Relaxed structures from a DFT study of Ru(PhEt)(chd) adsorbed on Ru(10-11)

They can include metastable forms and reference structures, such as a clean host or a free molecule. Learned potentials proposed many of the starting structures, and made any amorphous part.

A slab (C14H18Ru97), relaxed in rev-vdW-DF2 with the first 48 atoms held:
129
Lattice="12.7002 0 0 -2.2867 12.4927 0 0 0 27.5" pbc="T T F"
Ru -0.196 1.928 6
Ru 6.154 1.928 6
Ru 1.54 4.01 6
Ru 7.89 4.01 6
Ru 3.275 6.092 6
Ru 9.625 6.092 6
Ru -1.339 8.174 6
Ru 5.011 8.174 6
Ru 0.396 10.256 6
Ru 6.746 10.256 6
Ru 2.132 12.338 6
Ru 8.482 12.338 6
Ru 2.401 1.528 6.343
Ru 8.751 1.528 6.343
Ru 4.136 3.61 6.343
Ru 10.486 3.61 6.343
Ru -0.478 5.692 6.343
Ru 5.872 5.692 6.343
Ru 1.257 7.774 6.343
Ru 7.607 7.774 6.343
Ru 2.993 9.856 6.343
Ru 9.343 9.856 6.343
Ru -1.622 11.938 6.343
Ru 4.728 11.938 6.343
Ru 4.419 1.61 8.058
Ru 10.769 1.61 8.058
Ru -0.196 3.692 8.058
Ru 6.154 3.692 8.058
Ru 1.54 5.774 8.058
Ru 7.89 5.774 8.058
Ru 3.275 7.856 8.058
Ru 9.625 7.856 8.058
Ru -1.339 9.939 8.058
Ru 5.011 9.939 8.058
Ru 0.396 12.021 8.058
Ru 6.746 12.021 8.058
Ru 0.665 1.21 8.401
Ru 7.015 1.21 8.401
Ru 2.401 3.292 8.401
Ru 8.751 3.292 8.401
Ru 4.136 5.374 8.401
Ru 10.486 5.374 8.401
Ru -0.478 7.456 8.401
Ru 5.872 7.456 8.401
Ru 1.257 9.539 8.401
Ru 7.607 9.539 8.401
Ru 2.993 11.621 8.401
Ru 9.343 11.621 8.401
Ru 2.671 1.298 10.14
Ru 4.408 3.378 10.149
Ru 9.619 9.631 10.149
Ru -1.35 11.711 10.137
Ru 9.028 1.303 10.15
Ru 10.763 3.377 10.151
Ru -0.21 5.461 10.15
Ru 6.152 5.463 10.152
Ru 1.534 7.543 10.162
Ru 7.881 7.543 10.154
Ru 3.26 9.63 10.18
Ru 5 11.71 10.153
Ru 5.269 0.885 10.488
Ru 11.627 0.893 10.477
Ru 0.662 2.977 10.479
Ru 7.008 2.984 10.48
Ru 2.395 5.07 10.481
Ru 8.747 5.059 10.479
Ru 10.473 7.145 10.48
Ru 4.12 7.156 10.482
Ru -0.475 9.226 10.491
Ru 5.842 9.23 10.492
Ru 1.253 11.305 10.486
Ru 7.589 11.301 10.479
Ru 0.954 0.97 12.147
Ru 7.328 0.987 12.131
Ru 2.703 3.047 12.148
Ru 9.058 3.042 12.146
Ru 4.457 5.112 12.132
Ru 10.784 5.113 12.146
Ru -0.209 7.185 12.132
Ru 6.176 7.201 12.146
Ru 7.911 9.278 12.143
Ru 9.634 11.369 12.147
Ru 1.526 9.249 12.196
Ru 3.326 11.392 12.2
Ru 3.531 0.618 12.442
Ru 9.896 0.587 12.422
Ru 5.279 2.679 12.425
Ru 11.625 2.659 12.43
Ru 0.648 4.73 12.419
Ru 7.013 4.746 12.429
Ru 2.403 6.738 12.429
Ru 8.741 6.825 12.43
Ru 10.457 8.898 12.425
Ru -0.526 10.995 12.449
Ru 5.941 11.018 12.415
Ru 4.18 8.892 12.518
C 1.079 10.467 14.084
C 2.102 11.535 14.129
C 1.488 9.074 14.405
H 0.035 10.747 14.424
C 3.507 11.152 14.411
H 4.062 0.065 14.457
H 2.873 6.529 14.477
H 0.705 8.369 14.697
C 2.874 8.706 14.722
C 3.89 9.738 14.657
H 4.204 11.925 14.744
H 5.26 7.135 15.005
H 4.866 9.554 15.109
C 3.106 7.311 15.263
C 4.5 7.022 15.796
H 2.343 7.122 16.038
Ru 2.237 10.369 16.127
H 4.558 5.988 16.161
H 4.753 7.696 16.629
H 0.712 8.498 17.584
H 4.139 11.8 17.648
H 4.059 0.189 17.716
H -0.087 10.9 17.682
C 1.453 9.278 17.799
C 0.965 10.63 17.805
C 3.328 11.086 17.836
C 1.996 11.619 17.834
H 2.958 7.881 18.439
H 4.637 9.476 18.376
C 2.57 8.867 18.743
C 3.694 9.919 18.735
H 2.162 8.73 19.762
H 3.902 10.288 19.756

A slab (C14H18Ru97), relaxed in rev-vdW-DF2 with the first 48 atoms held:
129
Lattice="12.7002 0 0 -2.2867 12.4927 0 0 0 27.5" pbc="T T F"
Ru -0.196 1.928 6
Ru 6.154 1.928 6
Ru 1.54 4.01 6
Ru 7.89 4.01 6
Ru 3.275 6.092 6
Ru 9.625 6.092 6
Ru -1.339 8.174 6
Ru 5.011 8.174 6
Ru 0.396 10.256 6
Ru 6.746 10.256 6
Ru 2.132 12.338 6
Ru 8.482 12.338 6
Ru 2.401 1.528 6.343
Ru 8.751 1.528 6.343
Ru 4.136 3.61 6.343
Ru 10.486 3.61 6.343
Ru -0.478 5.692 6.343
Ru 5.872 5.692 6.343
Ru 1.257 7.774 6.343
Ru 7.607 7.774 6.343
Ru 2.993 9.856 6.343
Ru 9.343 9.856 6.343
Ru -1.622 11.938 6.343
Ru 4.728 11.938 6.343
Ru 4.419 1.61 8.058
Ru 10.769 1.61 8.058
Ru -0.196 3.692 8.058
Ru 6.154 3.692 8.058
Ru 1.54 5.774 8.058
Ru 7.89 5.774 8.058
Ru 3.275 7.856 8.058
Ru 9.625 7.856 8.058
Ru -1.339 9.939 8.058
Ru 5.011 9.939 8.058
Ru 0.396 12.021 8.058
Ru 6.746 12.021 8.058
Ru 0.665 1.21 8.401
Ru 7.015 1.21 8.401
Ru 2.401 3.292 8.401
Ru 8.751 3.292 8.401
Ru 4.136 5.374 8.401
Ru 10.486 5.374 8.401
Ru -0.478 7.456 8.401
Ru 5.872 7.456 8.401
Ru 1.257 9.539 8.401
Ru 7.607 9.539 8.401
Ru 2.993 11.621 8.401
Ru 9.343 11.621 8.401
Ru 2.671 1.304 10.147
Ru 4.407 3.384 10.148
Ru 10.762 3.385 10.149
Ru -0.203 5.462 10.148
Ru 6.148 5.462 10.144
Ru 1.529 7.544 10.149
Ru 7.887 7.547 10.149
Ru 9.617 9.622 10.149
Ru -1.347 11.709 10.145
Ru 9.027 1.298 10.155
Ru 3.268 9.625 10.154
Ru 5.003 11.71 10.152
Ru 5.255 0.911 10.513
Ru 11.623 0.898 10.482
Ru 0.679 2.973 10.492
Ru 6.997 2.98 10.489
Ru 2.405 5.042 10.492
Ru 8.744 5.06 10.478
Ru 4.13 7.144 10.481
Ru 10.48 7.144 10.476
Ru -0.483 9.227 10.478
Ru 5.866 9.227 10.478
Ru 1.247 11.32 10.487
Ru 7.601 11.308 10.478
Ru 0.926 0.934 12.134
Ru 7.337 0.949 12.139
Ru 9.055 3.038 12.146
Ru 10.78 5.125 12.144
Ru 4.455 5.168 12.133
Ru -0.18 7.212 12.144
Ru 6.177 7.216 12.139
Ru 1.562 9.285 12.146
Ru 7.911 9.286 12.146
Ru 3.306 11.349 12.134
Ru 9.635 11.363 12.139
Ru 2.707 3.042 12.171
Ru 9.893 0.58 12.431
Ru 11.619 2.67 12.423
Ru 0.639 4.761 12.413
Ru 7.04 4.783 12.41
Ru 2.386 6.83 12.423
Ru 8.745 6.831 12.424
Ru 4.131 8.903 12.431
Ru 10.476 8.907 12.425
Ru -0.516 10.953 12.41
Ru 5.873 10.983 12.424
Ru 3.541 0.49 12.535
Ru 5.365 2.674 12.542
C 3.011 2.81 14.34
C 2.771 1.358 14.486
C 4.409 3.267 14.495
H 2.204 3.5 14.63
H 1.746 1.032 14.685
H 4.578 4.327 14.706
H 4.677 12.402 14.716
C 3.872 0.414 14.757
C 5.503 2.31 14.757
H 6.458 2.711 15.104
H 1.315 11.907 15.099
C 5.171 0.943 15.156
H 3.126 10.559 15.313
C 6.291 0.042 15.595
C 3.596 11.159 16.109
H 6.895 0.583 16.343
Ru 3.863 2.08 16.377
H 4.482 10.604 16.448
H 2.893 11.227 16.953
H 1.764 0.751 17.739
H 4.981 4.31 17.702
H 1.014 3.129 17.772
H 2.56 4.849 17.826
C 2.474 1.564 17.927
C 4.247 3.523 17.908
C 3.801 1.185 18.307
C 4.764 2.243 18.292
H 5.828 2.04 18.433
C 1.863 2.863 18.422
C 2.906 4.002 18.438
H 4.105 0.148 18.463
H 1.436 2.706 19.429
H 3.039 4.398 19.462

A slab (C14H18Ru97), relaxed in rev-vdW-DF2 with the first 48 atoms held:
129
Lattice="12.7002 0 0 -2.2867 12.4927 0 0 0 27.5" pbc="T T F"
Ru -0.196 1.928 6
Ru 6.154 1.928 6
Ru 1.54 4.01 6
Ru 7.89 4.01 6
Ru 3.275 6.092 6
Ru 9.625 6.092 6
Ru -1.339 8.174 6
Ru 5.011 8.174 6
Ru 0.396 10.256 6
Ru 6.746 10.256 6
Ru 2.132 12.338 6
Ru 8.482 12.338 6
Ru 2.401 1.528 6.343
Ru 8.751 1.528 6.343
Ru 4.136 3.61 6.343
Ru 10.486 3.61 6.343
Ru -0.478 5.692 6.343
Ru 5.872 5.692 6.343
Ru 1.257 7.774 6.343
Ru 7.607 7.774 6.343
Ru 2.993 9.856 6.343
Ru 9.343 9.856 6.343
Ru -1.622 11.938 6.343
Ru 4.728 11.938 6.343
Ru 4.419 1.61 8.058
Ru 10.769 1.61 8.058
Ru -0.196 3.692 8.058
Ru 6.154 3.692 8.058
Ru 1.54 5.774 8.058
Ru 7.89 5.774 8.058
Ru 3.275 7.856 8.058
Ru 9.625 7.856 8.058
Ru -1.339 9.939 8.058
Ru 5.011 9.939 8.058
Ru 0.396 12.021 8.058
Ru 6.746 12.021 8.058
Ru 0.665 1.21 8.401
Ru 7.015 1.21 8.401
Ru 2.401 3.292 8.401
Ru 8.751 3.292 8.401
Ru 4.136 5.374 8.401
Ru 10.486 5.374 8.401
Ru -0.478 7.456 8.401
Ru 5.872 7.456 8.401
Ru 1.257 9.539 8.401
Ru 7.607 9.539 8.401
Ru 2.993 11.621 8.401
Ru 9.343 11.621 8.401
Ru 2.672 1.304 10.148
Ru -0.206 5.468 10.147
Ru 1.53 7.546 10.147
Ru 7.881 7.547 10.146
Ru 3.263 9.627 10.147
Ru 9.622 9.628 10.149
Ru -1.347 11.706 10.149
Ru 9.027 1.295 10.151
Ru 4.418 3.381 10.17
Ru 10.761 3.381 10.154
Ru 6.137 5.461 10.163
Ru 5.003 11.708 10.156
Ru 5.272 0.912 10.49
Ru 11.623 0.898 10.478
Ru 0.655 2.981 10.478
Ru 7.005 2.991 10.495
Ru 2.413 5.056 10.494
Ru 8.727 5.066 10.49
Ru 4.136 7.124 10.49
Ru 10.475 7.143 10.478
Ru -0.486 9.229 10.475
Ru 5.865 9.228 10.477
Ru 1.251 11.315 10.478
Ru 7.602 11.308 10.477
Ru 7.337 0.933 12.142
Ru 0.954 0.956 12.141
Ru 2.655 3.022 12.137
Ru 9.076 3.029 12.132
Ru 10.782 5.122 12.147
Ru -0.189 7.21 12.143
Ru 6.187 7.251 12.13
Ru 1.552 9.298 12.143
Ru 7.913 9.298 12.141
Ru 3.296 11.368 12.142
Ru 9.644 11.369 12.144
Ru 4.418 5.141 12.196
Ru 3.508 0.545 12.41
Ru 9.906 0.571 12.426
Ru 11.627 2.667 12.43
Ru 0.644 4.759 12.42
Ru 2.368 6.852 12.41
Ru 8.772 6.866 12.415
Ru 4.12 8.915 12.418
Ru 10.48 8.914 12.426
Ru -0.492 10.989 12.425
Ru 5.87 10.972 12.429
Ru 5.284 2.571 12.503
Ru 7.087 4.747 12.53
H 7.162 0.938 14.324
C 4.64 5.3 14.422
C 6.116 5.36 14.524
C 4.753 2.785 14.675
C 3.987 4.023 14.701
C 6.899 4.134 14.69
H 4.085 6.215 14.651
C 6.212 2.842 14.789
H 2.895 3.979 14.773
H 6.566 6.318 14.791
H 4.249 1.871 15
H 7.928 4.204 15.042
C 6.969 1.599 15.212
H 9.036 2.291 15.206
H 6.299 0.989 15.842
C 8.309 1.831 15.897
H 8.735 0.867 16.212
Ru 5.306 4.242 16.367
H 8.208 2.472 16.784
H 5.176 6.796 17.576
H 3.141 5.325 17.848
C 5.33 5.757 17.891
C 4.153 4.944 18.009
H 6.03 2.126 18.097
H 3.589 2.815 18.131
C 5.796 3.194 18.173
C 4.402 3.545 18.155
H 7.413 5.994 18.333
H 7.801 3.748 18.726
C 6.529 5.523 18.791
C 6.769 4.015 19.002
H 6.375 6.039 19.758
H 6.66 3.743 20.068

A slab (C14H18Ru97), relaxed in rev-vdW-DF2 with the first 48 atoms held:
129
Lattice="12.7002 0 0 -2.2867 12.4927 0 0 0 27.5" pbc="T T F"
Ru -0.196 1.928 6
Ru 6.154 1.928 6
Ru 1.54 4.01 6
Ru 7.89 4.01 6
Ru 3.275 6.092 6
Ru 9.625 6.092 6
Ru -1.339 8.174 6
Ru 5.011 8.174 6
Ru 0.396 10.256 6
Ru 6.746 10.256 6
Ru 2.132 12.338 6
Ru 8.482 12.338 6
Ru 2.401 1.528 6.343
Ru 8.751 1.528 6.343
Ru 4.136 3.61 6.343
Ru 10.486 3.61 6.343
Ru -0.478 5.692 6.343
Ru 5.872 5.692 6.343
Ru 1.257 7.774 6.343
Ru 7.607 7.774 6.343
Ru 2.993 9.856 6.343
Ru 9.343 9.856 6.343
Ru -1.622 11.938 6.343
Ru 4.728 11.938 6.343
Ru 4.419 1.61 8.058
Ru 10.769 1.61 8.058
Ru -0.196 3.692 8.058
Ru 6.154 3.692 8.058
Ru 1.54 5.774 8.058
Ru 7.89 5.774 8.058
Ru 3.275 7.856 8.058
Ru 9.625 7.856 8.058
Ru -1.339 9.939 8.058
Ru 5.011 9.939 8.058
Ru 0.396 12.021 8.058
Ru 6.746 12.021 8.058
Ru 0.665 1.21 8.401
Ru 7.015 1.21 8.401
Ru 2.401 3.292 8.401
Ru 8.751 3.292 8.401
Ru 4.136 5.374 8.401
Ru 10.486 5.374 8.401
Ru -0.478 7.456 8.401
Ru 5.872 7.456 8.401
Ru 1.257 9.539 8.401
Ru 7.607 9.539 8.401
Ru 2.993 11.621 8.401
Ru 9.343 11.621 8.401
Ru 9.025 1.301 10.142
Ru 10.761 3.382 10.137
Ru -0.206 5.461 10.149
Ru 6.15 5.461 10.15
Ru 5.005 11.711 10.15
Ru 2.676 1.296 10.163
Ru 4.412 3.387 10.15
Ru 1.535 7.545 10.153
Ru 7.878 7.543 10.15
Ru 3.268 9.623 10.153
Ru 9.615 9.631 10.152
Ru -1.35 11.717 10.177
Ru 5.266 0.894 10.481
Ru 11.626 0.898 10.482
Ru 0.661 2.97 10.492
Ru 7.013 2.976 10.479
Ru 2.393 5.067 10.48
Ru 8.749 5.06 10.478
Ru 4.133 7.142 10.479
Ru 10.484 7.156 10.478
Ru -0.492 9.245 10.488
Ru 5.861 9.226 10.48
Ru 1.235 11.312 10.487
Ru 7.612 11.314 10.488
Ru 7.311 0.956 12.148
Ru 2.715 3.077 12.133
Ru 9.038 3.05 12.147
Ru 4.447 5.129 12.146
Ru 10.785 5.135 12.148
Ru -0.168 7.205 12.142
Ru 6.171 7.199 12.145
Ru 1.566 9.28 12.146
Ru 7.881 9.273 12.134
Ru 3.305 11.356 12.136
Ru 1.008 0.991 12.205
Ru 9.64 11.337 12.203
Ru 3.626 0.594 12.433
Ru 9.847 0.58 12.439
Ru 5.284 2.674 12.419
Ru 11.606 2.706 12.445
Ru 7.012 4.744 12.43
Ru 0.663 4.769 12.424
Ru 2.395 6.828 12.431
Ru 8.738 6.819 12.422
Ru 10.462 8.829 12.413
Ru 4.129 8.905 12.431
Ru 5.849 10.982 12.426
Ru -0.448 10.929 12.504
C 11.602 0.003 14.113
C 12.444 1.23 14.084
C 1.2 1.147 14.379
H 11.938 2.192 14.408
C 9.999 11.202 14.371
H 10.546 0.113 14.469
H 3.883 0.287 14.55
C -1.231 11.149 14.643
H 1.687 2.081 14.678
H 9.397 10.364 14.736
C -0.514 12.399 14.907
H -0.863 10.239 15.124
H 1.515 10.363 15.167
C 0.915 12.442 15.389
C 1.479 11.143 15.945
Ru 0.046 0.116 16.142
H 3.285 0.77 16.124
H 2.506 11.299 16.302
H 0.875 10.771 16.787
H 11.779 2.579 17.115
H 9.783 1.144 17.453
C 11.891 1.55 17.476
H 10.055 10.375 17.818
H 7.771 11.359 17.753
C 0.498 1.165 17.931
C 9.911 11.46 17.858
H 1.345 1.853 17.995
C 10.648 0.942 18.104
C -1.625 12.253 18.138
C 8.537 11.916 18.316
H -0.645 11.826 18.364
H 10.434 1.453 19.062
H 8.393 11.645 19.378
